Relaxed crystal structures

Ca3TiO5 (P63/mmc), relaxed in r2SCAN:
{"group": "P6_3/mmc", "cell": {"a": 3.415, "c": 23.46}, "sites": [["Ca", "2a", 0, 0, 0], ["Ca", "4f", "1/3", "2/3", 0.6177], ["Ti", "2b", 0, 0, 0.25], ["O", "2c", "1/3", "2/3", 0.25], ["O", "4e", 0, 0, 0.1709], ["O", "4f", "1/3", "2/3", 0.0587]]}

Ca3TiO5 (P4/mbm), relaxed in r2SCAN:
{"group": "P4/mbm", "cell": {"a": 5.193, "c": 8.547}, "sites": [["Ca", "2a", 0, 0, 0], ["Ca", "4f", 0, 0.5, 0.2763], ["Ti", "2b", 0, 0, 0.5], ["O", "2d", 0, 0.5, 0], ["O", "4e", 0, 0, 0.2648], ["O", "4h", 0.1863, 0.6863, 0.5]]}

Ca3TiO5 (Immm), no spin, relaxed in r2SCAN:
{"group": "Immm", "cell": {"a": 3.719, "b": 5.606, "c": 11.17}, "sites": [["Ti", "2a", 0, 0, 0], ["Ca", "2c", 0.5, 0.5, 0], ["Ca", "4j", 0.5, 0, 0.2136], ["O", "8l", 0, 0.2447, 0.128], ["O", "2b", 0.5, 0, 0]]}

Ca3TiO5 (P-1), relaxed in r2SCAN:
{"group": "P-1", "cell": {"a": 7.604, "b": 5.612, "c": 6.348, "alpha": 65.51, "beta": 75.61, "gamma": 93.78}, "sites": [["Ti", "1a", 0, 0, 0], ["Ti", "1d", 0.5, 0, 0], ["O", "2i", 0.247, 0.9137, -0.002], ["O", "2i", 1.0073, 0.1514, 0.2285], ["O", "2i", 0.8897, 0.6477, 0.2842], ["O", "2i", 0.4098, 0.0539, 0.2912], ["O", "2i", 0.4809, 0.6161, 0.2157], ["Ca", "2i", 0.2651, 0.4849, 0.0001], ["Ca", "2i", 0.1274, 0.7813, 0.4385], ["Ca", "2i", 0.6304, 0.7829, 0.433]]}

Ca3TiO5 (P4/nmm), relaxed in r2SCAN:
{"group": "P4/nmm", "origin": 2, "cell": {"a": 7.174, "c": 5.186}, "sites": [["Ca", "2c", 0.25, 0.25, 0.4352], ["Ca", "4d", 0, 0, 0], ["Ti", "2b", 0.75, 0.25, 0.5], ["O", "2c", 0.25, 0.25, 0.8652], ["O", "8i", 0.25, 0.5522, 0.2838]]}

Ca2TiO4 (Pnma), no spin, relaxed in r2SCAN:
{"group": "Pnma", "cell": {"a": 11.36, "b": 6.753, "c": 5.39}, "sites": [["Ca", "4a", 0, 0, 0], ["Ca", "4c", 0.2777, 0.25, 0.9929], ["Ti", "4c", 0.0961, 0.25, 0.4352], ["O", "4c", 0.0929, 0.25, 0.7755], ["O", "4c", 0.4521, 0.25, 0.2152], ["O", "8d", 0.1632, 0.0396, 0.2803]]}

Ca3TiO5 (Pnma), relaxed in r2SCAN:
{"group": "Pnma", "cell": {"a": 5.682, "b": 7.361, "c": 12.746}, "sites": [["Ca", "4c", 0.2306, 0.25, 0.4015], ["Ca", "8d", 0.766, 0.03, 0.3225], ["O", "4c", -0.003, 0.25, 0.2302], ["Ti", "4c", 0.7132, 0.25, 0.5836], ["O", "4c", 0.8267, 0.25, 0.4512], ["O", "4c", 0.3878, 0.25, 0.5818], ["O", "8d", 0.8236, 0.0517, 0.651]]}

Ca3TiO5 (R-3m), relaxed in r2SCAN:
{"group": "R-3m", "cell": {"a": 6.557, "c": 79.056}, "sites": [["Ca", "3a", 0, 0, 0], ["Ca", "6c", 0, 0, 0.1997], ["Ca", "9d", 0.5, 0, 0.5], ["Ca", "18h", 0.1719, 0.8281, 0.0324], ["Ca", "18h", 0.8334, 0.1666, 0.067], ["Ca", "18h", 0.4947, 0.5053, 0.1017], ["Ti", "6c", 0, 0, 0.3243], ["Ti", "6c", 0, 0, 0.4004], ["Ti", "6c", 0, 0, 0.1255], ["Ti", "6c", 0, 0, 0.4762], ["O", "6c", 0, 0, 0.3474], ["O", "6c", 0, 0, 0.049], ["O", "6c", 0, 0, 0.2482], ["O", "6c", 0, 0, 0.4531], ["O", "6c", 0, 0, 0.149], ["O", "18h", 0.822, 0.178, 0.0164], ["O", "18h", 0.4756, 0.5244, 0.0524], ["O", "18h", 0.1912, 0.8088, 0.0817], ["O", "18h", 0.8459, 0.1541, 0.1177], ["O", "18h", 0.4903, 0.5097, 0.1499]]}

Ca3TiO5 (P21/m), relaxed in r2SCAN:
{"group": "P2_1/m", "cell": {"a": 11.366, "b": 6.671, "c": 14.656, "beta": 112.98}, "sites": [["Ca", "2a", 0, 0, 0], ["Ca", "2e", 0.2689, 0.25, 0.9876], ["Ti", "2e", 0.602, 0.25, 0.0267], ["O", "2e", 0.0311, 0.25, 0.8901], ["O", "2e", 0.5359, 0.25, 0.8915], ["O", "2e", 0.5125, 0.75, 0.9152], ["O", "2e", 0.9899, 0.75, 0.8898], ["O", "4f", 0.7815, 0.5385, 0.8949], ["O", "4f", 0.297, 0.54, 0.9111], ["Ca", "4f", 0.4041, 0.0015, 0.7988], ["Ca", "2e", 0.1283, 0.75, 0.8097], ["Ca", "2e", 0.6741, 0.25, 0.8106], ["Ti", "2e", 0.9621, 0.25, 0.7522], ["Ti", "2e", 0.8155, 0.75, 0.8313], ["O", "4f", 0.013, 0.0197, 0.7072], ["O", "2e", 0.7851, 0.25, 0.7048], ["O", "2e", 0.7524, 0.75, 0.6967], ["O", "2e", 0.289, 0.25, 0.6861], ["O", "4f", 0.5029, 0.0403, 0.6856], ["O", "2e", 0.2665, 0.75, 0.7014], ["Ti", "2e", 0.3846, 0.25, 0.6033], ["Ca", "2e", 0.8761, 0.75, 0.6032], ["Ca", "2e", 0.3843, 0.75, 0.5999], ["Ca", "4f", 0.1281, 0.0066, 0.5999], ["Ca", "4f", 0.6373, 0.0063, 0.602], ["O", "2e", 0.4959, 0.25, 0.5049], ["O", "4f", 0.2761, 0.0403, 0.5165], ["O", "2e", 1.0069, 0.25, 0.487]]}

Ca3TiO5 (C2/m), relaxed in r2SCAN:
{"group": "C2/m", "cell": {"a": 5.792, "b": 15.745, "c": 5.709, "beta": 108.34}, "sites": [["Ti", "4g", 0, 0.0992, 0], ["Ca", "4g", 0, 0.3048, 0], ["Ca", "2b", 0, 0.5, 0], ["Ca", "4h", 0, 0.2039, 0.5], ["Ca", "2c", 0, 0, 0.5], ["O", "4i", 0.1883, 0, 0.1857], ["O", "8j", 0.2116, 0.1917, 0.219], ["O", "8j", 0.2068, 0.1012, 0.7865]]}

Ca6TiO8 (Fm-3m), no spin, relaxed in r2SCAN:
{"group": "Fm-3m", "cell": {"a": 9.416}, "sites": [["Ti", "4a", 0, 0, 0], ["Ca", "24d", 0, 0.25, 0.25], ["O", "8c", 0.25, 0.25, 0.25], ["O", "24e", 0.2131, 0, 0]]}

Ca3TiO5 (R-3m), relaxed in r2SCAN:
{"group": "R-3m", "cell": {"a": 6.661, "c": 81.72}, "sites": [["Ca", "3a", 0, 0, 0], ["Ca", "6c", 0, 0, 0.4665], ["Ca", "9d", 0.5, 0, 0.5], ["Ca", "18h", 0.5028, 0.4972, 0.0333], ["Ca", "18h", 0.1667, 0.8333, 0.0666], ["Ca", "18h", 0.8308, 0.1692, 0.1], ["Ti", "6c", 0, 0, 0.3378], ["Ti", "6c", 0, 0, 0.2667], ["Ti", "6c", 0, 0, 0.129], ["Ti", "6c", 0, 0, 0.1958], ["O", "6c", 0, 0, 0.3153], ["O", "6c", 0, 0, 0.3832], ["O", "6c", 0, 0, 0.0834], ["O", "6c", 0, 0, 0.2182], ["O", "6c", 0, 0, 0.1515], ["O", "18h", 0.1922, 0.8078, 0.0145], ["O", "18h", 0.8087, 0.1913, 0.0525], ["O", "18h", 0.5246, 0.4754, 0.0808], ["O", "18h", 0.141, 0.859, 0.1188], ["O", "18h", 0.5256, 0.4744, 0.1477]]}

Ca3TiO5 (Pnma), relaxed in r2SCAN:
{"group": "Pnma", "cell": {"a": 11.834, "b": 5.727, "c": 7.163}, "sites": [["Ca", "4c", 0.9112, 0.25, 0.8516], ["Ca", "4c", 0.3009, 0.25, 0.1314], ["Ca", "4c", 0.0745, 0.25, 0.3892], ["Ti", "4c", 0.6546, 0.25, 0.6876], ["O", "8d", 0.4378, 0.9738, 0.184], ["O", "8d", 0.221, 0.5258, 0.3262], ["O", "4c", 0.0924, 0.25, 0.0396]]}

Ca3TiO5 (C2/m), relaxed in r2SCAN:
{"group": "C2/m", "cell": {"a": 29.261, "b": 6.635, "c": 11.365, "beta": 112.81}, "sites": [["Ca", "4e", 0.25, 0.25, 0], ["Ca", "4i", 0.2452, 0, 0.269], ["Ti", "4i", 0.2632, 0, 0.6011], ["O", "4i", 0.1945, 0, 0.0324], ["O", "4i", 0.1957, 0, 0.5348], ["O", "4i", 0.7071, 0, 0.5122], ["O", "4i", 0.695, 0, 0.9918], ["O", "8j", 0.1962, 0.2897, 0.7825], ["O", "8j", 0.2063, 0.2884, 0.298], ["Ca", "8j", 0.1497, 0.2481, 0.4028], ["Ca", "4i", 0.6547, 0, 0.1306], ["Ca", "4i", 0.1548, 0, 0.6726], ["Ti", "4i", 0.1254, 0, 0.9617], ["Ti", "4i", 0.6642, 0, 0.8182], ["O", "8j", 0.1028, 0.236, 0.0107], ["O", "4i", 0.1038, 0, 0.7869], ["O", "4i", 0.5961, 0, 0.7574], ["O", "4i", 0.0927, 0, 0.2878], ["O", "8j", 0.0931, 0.2031, 0.5039], ["O", "4i", 0.6026, 0, 0.2649], ["Ti", "4i", 0.051, 0, 0.3794], ["Ca", "4i", 0.5505, 0, 0.881], ["Ca", "4i", 0.5546, 0, 0.3975], ["Ca", "8j", 0.0497, 0.2341, 0.1284], ["Ca", "8j", 0.0501, 0.2393, 0.6381], ["O", "8j", 0.0101, 0.2299, 0.2781], ["O", "2a", 0, 0, 0], ["O", "2b", 0, 0.5, 0], ["O", "2c", 0, 0, 0.5], ["O", "2d", 0, 0.5, 0.5]]}

Ca10Ti3O16 (R-3m), no spin, relaxed in r2SCAN:
{"group": "R-3m", "cell": {"a": 6.588, "c": 31.676}, "sites": [["Ca", "3a", 0, 0, 0], ["Ca", "9d", 0.5, 0, 0.5], ["Ca", "18h", 0.172, 0.828, 0.0804], ["Ti", "3b", 0, 0, 0.5], ["Ti", "6c", 0, 0, 0.3106], ["O", "6c", 0, 0, 0.3684], ["O", "6c", 0, 0, 0.1218], ["O", "18h", 0.8217, 0.1783, 0.0408], ["O", "18h", 0.4753, 0.5247, 0.1302]]}

Ca3TiO5 (P1), relaxed in r2SCAN:
{"group": "P1", "cell": {"a": 7.09, "b": 5.747, "c": 4.613, "alpha": 66.2, "beta": 90.01, "gamma": 51.18}, "sites": [["Ti", "1a", 0, 0, 0.07], ["O", "1a", 0.0243, 0.0101, 0.4588], ["O", "1a", 0.2343, 0.1368, 0.9455], ["O", "1a", 0.833, 0.8396, 0.1064], ["O", "1a", 0.6843, 0.4791, 0.7761], ["O", "1a", 0.3383, 0.5215, 0.2521], ["Ca", "1a", 0.629, 0.5968, 0.2237], ["Ca", "1a", 0.4078, 0.3973, 0.8205], ["Ca", "1a", 0.1979, 0.2433, 0.3976]]}

Ca3TiO5 (R-3m), relaxed in r2SCAN:
{"group": "R-3m", "cell": {"a": 6.838, "c": 39.639}, "sites": [["Ca", "3a", 0, 0, 0], ["Ca", "9e", 0.5, 0, 0], ["Ca", "6c", 0, 0, 0.1159], ["Ca", "18h", 0.5054, 0.4946, 0.1353], ["Ti", "6c", 0, 0, 0.2776], ["Ti", "6c", 0, 0, 0.4116], ["O", "6c", 0, 0, 0.232], ["O", "6c", 0, 0, 0.3655], ["O", "18h", 0.8058, 0.1942, 0.034], ["O", "18h", 0.1942, 0.8058, 0.0989], ["O", "3b", 0, 0, 0.5], ["O", "9d", 0.5, 0, 0.5]]}
